Relaxed structures from a DFT study of the reaction SiCl2(g) + Cl* → SiCl3* (insertion in a surface bond) at a surface Si atom that is rebonded to a step on Cl-covered Si(001)-2×1 with rebonded SB steps

They can include metastable forms and reference structures, such as a clean host or a free molecule. Learned potentials proposed many of the starting structures, and made any amorphous part.

A slab (Cl30H64Si205), relaxed in r2SCAN+rVV10 with the first 128 atoms held:
299
Lattice="15.3748 0 0 0 30.7495 0 0 0 25" pbc="T T F"
H 1.922 0.789 6
H 5.766 0.789 6
H 9.609 0.789 6
H 13.453 0.789 6
H 1.922 3.055 6
H 5.766 3.055 6
H 9.609 3.055 6
H 13.453 3.055 6
H 1.922 4.633 6
H 5.766 4.633 6
H 9.609 4.633 6
H 13.453 4.633 6
H 1.922 6.899 6
H 5.766 6.899 6
H 9.609 6.899 6
H 13.453 6.899 6
H 1.922 8.476 6
H 5.766 8.476 6
H 9.609 8.476 6
H 13.453 8.476 6
H 1.922 10.742 6
H 5.766 10.742 6
H 9.609 10.742 6
H 13.453 10.742 6
H 1.922 12.32 6
H 5.766 12.32 6
H 9.609 12.32 6
H 13.453 12.32 6
H 1.922 14.586 6
H 5.766 14.586 6
H 9.609 14.586 6
H 13.453 14.586 6
H 1.922 16.164 6
H 5.766 16.164 6
H 9.609 16.164 6
H 13.453 16.164 6
H 1.922 18.43 6
H 5.766 18.43 6
H 9.609 18.43 6
H 13.453 18.43 6
H 1.922 20.007 6
H 5.766 20.007 6
H 9.609 20.007 6
H 13.453 20.007 6
H 1.922 22.273 6
H 5.766 22.273 6
H 9.609 22.273 6
H 13.453 22.273 6
H 1.922 23.851 6
H 5.766 23.851 6
H 9.609 23.851 6
H 13.453 23.851 6
H 1.922 26.117 6
H 5.766 26.117 6
H 9.609 26.117 6
H 13.453 26.117 6
H 1.922 27.695 6
H 5.766 27.695 6
H 9.609 27.695 6
H 13.453 27.695 6
H 1.922 29.961 6
H 5.766 29.961 6
H 9.609 29.961 6
H 13.453 29.961 6
Si 1.922 1.922 6.968
Si 5.766 1.922 6.968
Si 9.609 1.922 6.968
Si 13.453 1.922 6.968
Si 1.922 5.766 6.968
Si 5.766 5.766 6.968
Si 9.609 5.766 6.968
Si 13.453 5.766 6.968
Si 1.922 9.609 6.968
Si 5.766 9.609 6.968
Si 9.609 9.609 6.968
Si 13.453 9.609 6.968
Si 1.922 13.453 6.968
Si 5.766 13.453 6.968
Si 9.609 13.453 6.968
Si 13.453 13.453 6.968
Si 1.922 17.297 6.968
Si 5.766 17.297 6.968
Si 9.609 17.297 6.968
Si 13.453 17.297 6.968
Si 1.922 21.14 6.968
Si 5.766 21.14 6.968
Si 9.609 21.14 6.968
Si 13.453 21.14 6.968
Si 1.922 24.984 6.968
Si 5.766 24.984 6.968
Si 9.609 24.984 6.968
Si 13.453 24.984 6.968
Si 1.922 28.828 6.968
Si 5.766 28.828 6.968
Si 9.609 28.828 6.968
Si 13.453 28.828 6.968
Si 0 1.922 8.327
Si 3.844 1.922 8.327
Si 7.687 1.922 8.327
Si 11.531 1.922 8.327
Si 0 5.766 8.327
Si 3.844 5.766 8.327
Si 7.687 5.766 8.327
Si 11.531 5.766 8.327
Si 0 9.609 8.327
Si 3.844 9.609 8.327
Si 7.687 9.609 8.327
Si 11.531 9.609 8.327
Si 0 13.453 8.327
Si 3.844 13.453 8.327
Si 7.687 13.453 8.327
Si 11.531 13.453 8.327
Si 0 17.297 8.327
Si 3.844 17.297 8.327
Si 7.687 17.297 8.327
Si 11.531 17.297 8.327
Si 0 21.14 8.327
Si 3.844 21.14 8.327
Si 7.687 21.14 8.327
Si 11.531 21.14 8.327
Si 0 24.984 8.327
Si 3.844 24.984 8.327
Si 7.687 24.984 8.327
Si 11.531 24.984 8.327
Si 0 28.828 8.327
Si 3.844 28.828 8.327
Si 7.687 28.828 8.327
Si 11.531 28.828 8.327
Si 0 3.844 9.632
Si 3.842 3.843 9.632
Si 7.687 3.842 9.632
Si 11.532 3.843 9.632
Si 3.863 11.533 9.621
Si 7.673 11.528 9.626
Si 11.538 11.529 9.624
Si 15.352 11.53 9.621
Si 3.86 26.909 9.618
Si 7.672 26.909 9.618
Si 11.549 26.909 9.618
Si 15.36 26.909 9.618
Si 3.88 15.377 9.682
Si 7.667 15.379 9.682
Si 11.54 15.377 9.685
Si 15.348 15.38 9.673
Si 3.875 19.222 9.704
Si 7.654 19.222 9.704
Si 11.571 19.224 9.701
Si 15.347 19.221 9.705
Si 3.869 23.057 9.668
Si 7.663 23.057 9.668
Si 11.558 23.057 9.667
Si 15.353 23.057 9.668
Si 3.832 7.709 9.773
Si 7.685 7.712 9.78
Si 11.54 7.71 9.776
Si 15.37 7.718 9.788
Si -0.001 30.718 9.788
Si 3.846 30.718 9.788
Si 7.685 30.718 9.788
Si 11.533 30.718 9.788
Si 1.92 11.517 10.882
Si 9.606 11.504 10.907
Si 9.612 23.058 10.948
Si 1.923 26.922 10.885
Si 9.61 26.927 10.882
Si 1.921 3.842 10.953
Si 5.765 3.832 10.951
Si 9.609 3.831 10.951
Si 13.453 3.844 10.954
Si 5.766 11.586 10.969
Si 13.445 11.596 10.961
Si 1.925 15.387 10.955
Si 9.597 15.366 10.998
Si 1.924 19.22 11.003
Si 9.615 19.237 10.984
Si 1.924 23.049 10.954
Si 5.766 26.854 10.956
Si 13.455 26.855 10.956
Si 5.78 15.413 11.103
Si 13.446 15.429 11.077
Si 5.766 23.015 11.07
Si 13.457 23.015 11.067
Si 5.746 7.748 11.2
Si 9.623 7.732 11.199
Si 1.918 7.763 11.221
Si 13.45 7.783 11.234
Si 5.762 19.232 11.159
Si 13.46 19.23 11.159
Si 1.922 30.67 11.223
Si 5.765 30.653 11.233
Si 9.61 30.671 11.222
Si 13.454 30.655 11.232
Si 1.919 13.415 12.189
Si 1.924 25.021 12.186
Si 9.611 25.027 12.184
Si 9.573 13.381 12.255
Si 1.926 17.276 12.308
Si 9.621 17.306 12.29
Si 1.925 21.163 12.308
Si 9.613 21.175 12.303
Si 5.768 24.969 12.342
Si 13.457 24.968 12.339
Si 1.92 1.99 12.424
Si 5.765 1.981 12.425
Si 9.608 1.986 12.427
Si 13.454 1.985 12.422
Si 1.92 5.694 12.424
Si 5.76 5.689 12.414
Si 9.613 5.681 12.416
Si 13.452 5.702 12.424
Si 5.786 13.456 12.4
Si 13.434 13.478 12.359
Si 1.913 9.843 12.516
Si 5.728 9.812 12.491
Si 9.634 9.779 12.5
Si 13.446 9.877 12.544
Si 5.761 17.296 12.54
Si 13.463 17.291 12.535
Si 5.767 21.174 12.547
Si 13.46 21.173 12.542
Si 1.923 28.593 12.523
Si 5.765 28.568 12.544
Si 9.611 28.598 12.519
Si 13.456 28.568 12.545
Si 3.843 2.626 13.633
Si 7.685 2.631 13.634
Si 11.533 2.625 13.632
Si 15.373 2.63 13.633
Si 3.843 5.052 13.631
Si 7.685 5.058 13.622
Si 11.533 5.05 13.632
Si 15.372 5.056 13.633
Si 7.687 10.578 13.551
Si 0.045 13.132 13.58
Si 3.785 13.119 13.591
Si 11.465 13.145 13.623
Si 0.054 25.309 13.582
Si 3.794 25.309 13.583
Si 7.741 25.33 13.58
Si 11.484 25.32 13.578
Si 0.013 10.629 13.733
Si 3.821 10.607 13.724
Si 11.504 10.614 13.743
Si 7.719 13.11 13.741
Si 0.021 27.812 13.734
Si 3.826 27.812 13.735
Si 7.708 27.824 13.73
Si 11.514 27.819 13.731
Si 0.107 17.186 13.797
Si 3.741 17.184 13.803
Si 11.439 17.232 13.781
Si 7.797 17.337 13.771
Si 0.108 21.262 13.8
Si 3.742 21.262 13.802
Si 7.796 21.318 13.796
Si 11.434 21.288 13.792
Si 8.406 15.256 14.748
Si 0.694 15.068 14.899
Si 3.135 15.065 14.904
Si 10.836 15.16 14.903
Si 0.704 23.376 14.904
Si 3.144 23.376 14.905
Si 8.396 23.415 14.901
Si 10.835 23.397 14.902
Si 0.707 19.223 14.977
Si 3.139 19.223 14.978
Si 8.412 19.317 14.976
Si 10.838 19.265 14.973
Cl 7.686 5.795 15.55
Cl -0.001 1.915 15.566
Cl 3.842 1.911 15.566
Cl 7.687 1.925 15.571
Cl 11.533 1.909 15.565
Cl 0 5.772 15.566
Cl 3.849 5.768 15.564
Cl 11.524 5.761 15.566
Cl 7.556 10.036 15.616
Cl 11.523 9.821 15.651
Cl 0.017 9.937 15.678
Cl 3.823 9.892 15.661
Cl 0.019 28.504 15.679
Cl 3.827 28.504 15.679
Cl 7.707 28.517 15.674
Cl 11.514 28.509 15.676
Si 7.532 12.543 16.29
Cl 7.56 15.073 16.706
Cl 0.032 15.094 16.853
Cl 3.774 15.103 16.867
Cl 11.478 15.271 16.861
Cl 0.037 19.221 16.927
Cl 3.811 19.222 16.928
Cl 7.725 19.243 16.922
Cl 11.517 19.256 16.92
Cl 0.045 23.349 16.858
Cl 3.803 23.35 16.859
Cl 7.732 23.368 16.854
Cl 11.497 23.363 16.854
Cl 9.434 12.362 17.075
Cl 6.158 12.205 17.788
